Relaxed structures from a DFT study of the gas-phase abstraction Rh(acac)(cod) + OH → Rh(cyclo[CH2CH2CHCHCH2CHCHCH])(acac) + H2O; acac: acetylacetonate, cod: 1,5-cyclooctadiene

They can include metastable forms and fragments. Learned potentials proposed many of the starting structures.

The products' complex (13 C, 20 H, 3 O and 1 Rh atoms, doublet), relaxed in ωB97X-D3(BJ):
37
pbc="F F F"
Rh 0.866 0.249 -0.181
C -0.584 -3.84 0.636
H -1.012 -4.323 1.524
H 0.281 -4.428 0.289
H -1.326 -3.837 -0.177
C -0.137 -2.42 0.903
O 0.284 -1.789 -0.121
C -0.203 -1.916 2.211
H -0.579 -2.592 2.98
C 0.196 -0.627 2.633
C 0.101 -0.286 4.106
H -0.524 0.612 4.227
H 1.107 -0.036 4.478
H -0.315 -1.105 4.707
O 0.636 0.303 1.899
C -1.37 1.42 -0.342
H -2.017 0.968 0.42
C -1.191 0.682 -1.467
H -1.684 -0.294 -1.5
C -0.321 0.987 -2.676
H -0.385 2.035 -2.997
H -0.662 0.363 -3.513
C 1.096 0.566 -2.296
H 1.524 -0.248 -2.889
H -0.168 -2.221 -1.821
C 2.007 1.347 -1.543
H 3.057 1.031 -1.538
C 1.547 2.223 -0.51
H 2.327 2.54 0.192
C 0.416 3.238 -0.681
H 0.734 4.198 -0.242
H 0.25 3.447 -1.747
C -0.891 2.813 -0.009
H -0.756 2.854 1.084
H -1.694 3.537 -0.246
O -0.535 -2.34 -2.721
H -0.076 -3.111 -3.072

The reactants' complex (13 C, 20 H, 3 O and 1 Rh atoms, doublet), relaxed in ωB97X-D3(BJ):
37
pbc="F F F"
Rh -0.016 -0.346 -0.699
C 2.291 -1.005 3.055
H 3.233 -1.269 2.548
H 2.136 -1.689 3.901
H 2.394 0.026 3.423
C 1.171 -1.063 2.036
O 1.207 -0.173 1.148
C 0.199 -2.09 2.168
H 0.312 -2.761 3.02
C -0.927 -2.289 1.36
C -1.92 -3.367 1.735
H -1.635 -3.904 2.649
H -2.91 -2.907 1.875
H -2.006 -4.08 0.901
O -1.238 -1.642 0.305
C 1.349 1.169 -1.41
H 2.317 0.736 -1.143
C 0.692 0.602 -2.497
H 1.204 -0.219 -3.006
C -0.502 1.192 -3.222
H -0.16 1.94 -3.961
H -0.966 0.379 -3.803
C -1.555 1.799 -2.279
H -1.323 2.851 -2.058
H -2.532 1.807 -2.786
C -1.686 1.028 -0.972
H -2.561 0.376 -0.872
C -1.015 1.365 0.197
H -1.414 0.971 1.137
C 0.005 2.476 0.338
H 0.546 2.297 1.277
H -0.506 3.45 0.445
C 1.024 2.533 -0.818
H 1.957 2.981 -0.446
H 0.67 3.198 -1.62
O 1.141 -1.82 -1.273
H 1.022 -2.552 -0.656
